Relaxed structures: Mg2CdN2

Films of Mg2CdN2 with (110) faces were cut to different thicknesses. Each has the bulk's composition, and bare surfaces. Indices refer to the conventional cell of the ordered crystal (I4/mmm). The in-plane lattice was held at the bulk's, and all atoms relaxed.

Mg2CdN2 (I4/mmm), relaxed in r2SCAN+rVV10:
{"group": "I4/mmm", "cell": {"a": 3.123, "c": 13.094}, "sites": [["Cd", "2a", 0, 0, 0], ["Mg", "4e", 0, 0, 0.3222], ["N", "4e", 0, 0, 0.1576]]}

The (110) surface of Mg2CdN2 (I4/mmm), 4.4 Å film, relaxed in r2SCAN:
10
Lattice="4.433 0 0 -2.2165 6.558 0 0 0 15.2123" pbc="T T F"
Cd 2.217 0 6.278
N 2.217 2.064 6.477
N 0 4.494 6.477
Mg 0 2.361 6.557
Mg 2.217 4.197 6.557
N 0 2.064 8.736
Mg 2.217 2.361 8.656
Mg 0 4.197 8.656
N 2.217 4.494 8.736
Cd 0 0 8.935

The (110) surface of Mg2CdN2 (I4/mmm), 4.4 Å film, relaxed in PBEsol:
10
Lattice="4.4242 0 0 -2.2121 6.5373 0 0 0 15.2123" pbc="T T F"
Cd 2.212 0 6.299
N 2.212 2.053 6.473
N 0 4.484 6.473
Mg 0 2.344 6.555
Mg 2.212 4.193 6.555
N 0 2.053 8.739
Mg 2.212 2.344 8.657
Mg 0 4.193 8.657
N 2.212 4.484 8.739
Cd 0 0 8.914

The (110) surface of Mg2CdN2 (I4/mmm), 4.4 Å film, relaxed in r2SCAN+rVV10:
10
Lattice="4.417 0 0 -2.2085 6.547 0 0 0 15.2123" pbc="T T F"
Cd 2.208 0 6.286
N 2.208 2.061 6.478
N 0 4.486 6.478
Mg 0 2.355 6.555
Mg 2.208 4.192 6.555
N 0 2.061 8.734
Mg 2.208 2.355 8.657
Mg 0 4.192 8.657
N 2.208 4.486 8.734
Cd 0 0 8.927

The (110) surface of Mg2CdN2 (I4/mmm), 6.6 Å film, relaxed in r2SCAN:
15
Lattice="4.433 0 0 -2.2165 6.558 0 0 0 17.4246" pbc="T T F"
Cd 2.217 0 6.206
N 2.217 2.046 6.482
N 0 4.512 6.482
Mg 0 2.394 6.581
Mg 2.217 4.164 6.581
Cd 0 0 8.712
N 0 2.088 8.712
Mg 2.217 2.265 8.712
Mg 0 4.293 8.712
N 2.217 4.47 8.712
Mg 0 2.394 10.844
Mg 2.217 4.164 10.844
N 2.217 2.046 10.943
N 0 4.512 10.943
Cd 2.217 0 11.219

The (110) surface of Mg2CdN2 (I4/mmm), 6.6 Å film, relaxed in PBEsol:
15
Lattice="4.4242 0 0 -2.2121 6.5373 0 0 0 17.4246" pbc="T T F"
Cd 2.212 0 6.233
N 2.212 2.036 6.477
N 0 4.501 6.477
Mg 0 2.377 6.577
Mg 2.212 4.161 6.577
Cd 0 0 8.712
N 0 2.076 8.712
Mg 2.212 2.249 8.712
Mg 0 4.288 8.712
N 2.212 4.461 8.712
Mg 0 2.377 10.848
Mg 2.212 4.161 10.848
N 2.212 2.036 10.947
N 0 4.501 10.947
Cd 2.212 0 11.191

The (110) surface of Mg2CdN2 (I4/mmm), 6.6 Å film, relaxed in r2SCAN+rVV10:
15
Lattice="4.417 0 0 -2.2085 6.547 0 0 0 17.4246" pbc="T T F"
Cd 2.208 0 6.22
N 2.208 2.044 6.484
N 0 4.503 6.484
Mg 0 2.386 6.581
Mg 2.208 4.161 6.581
Cd 0 0 8.712
N 0 2.084 8.712
Mg 2.208 2.262 8.712
Mg 0 4.285 8.712
N 2.208 4.463 8.712
Mg 0 2.386 10.844
Mg 2.208 4.161 10.844
N 2.208 2.044 10.94
N 0 4.503 10.94
Cd 2.208 0 11.205

The (110) surface of Mg2CdN2 (I4/mmm), 8.8 Å film, relaxed in r2SCAN:
20
Lattice="4.433 0 0 -2.2165 6.558 0 0 0 19.6369" pbc="T T F"
Cd 2.217 0 6.204
N 2.217 2.048 6.483
N 0 4.51 6.483
Mg 0 2.395 6.575
Mg 2.217 4.163 6.575
Cd 0 0 8.639
N 0 2.074 8.714
Mg 2.217 2.301 8.733
Mg 0 4.257 8.733
N 2.217 4.484 8.714
N 2.217 2.074 10.923
Mg 0 2.301 10.903
Mg 2.217 4.257 10.903
N 0 4.484 10.923
Cd 2.217 0 10.998
Mg 2.217 2.395 13.062
Mg 0 4.163 13.062
N 0 2.048 13.154
N 2.217 4.51 13.154
Cd 0 0 13.433

The (110) surface of Mg2CdN2 (I4/mmm), 8.8 Å film, relaxed in PBEsol:
20
Lattice="4.4242 0 0 -2.2121 6.5373 0 0 0 19.6369" pbc="T T F"
Cd 2.212 0 6.231
N 2.212 2.038 6.479
N 0 4.5 6.479
Mg 0 2.377 6.57
Mg 2.212 4.16 6.57
Cd 0 0 8.645
N 0 2.063 8.714
Mg 2.212 2.285 8.731
Mg 0 4.252 8.731
N 2.212 4.475 8.714
N 2.212 2.063 10.923
Mg 0 2.285 10.906
Mg 2.212 4.252 10.906
N 0 4.475 10.923
Cd 2.212 0 10.992
Mg 2.212 2.377 13.067
Mg 0 4.16 13.067
N 0 2.038 13.158
N 2.212 4.5 13.158
Cd 0 0 13.406

The (110) surface of Mg2CdN2 (I4/mmm), 8.8 Å film, relaxed in r2SCAN+rVV10:
20
Lattice="4.417 0 0 -2.2085 6.547 0 0 0 19.6369" pbc="T T F"
Cd 2.208 0 6.221
N 2.208 2.045 6.489
N 0 4.502 6.489
Mg 0 2.387 6.577
Mg 2.208 4.16 6.577
Cd 0 0 8.646
N 0 2.071 8.716
Mg 2.208 2.297 8.735
Mg 0 4.25 8.735
N 2.208 4.476 8.716
N 2.208 2.071 10.921
Mg 0 2.297 10.902
Mg 2.208 4.25 10.902
N 0 4.476 10.921
Cd 2.208 0 10.991
N 0 2.045 13.148
Mg 2.208 2.387 13.059
Mg 0 4.16 13.059
N 2.208 4.502 13.148
Cd 0 0 13.416
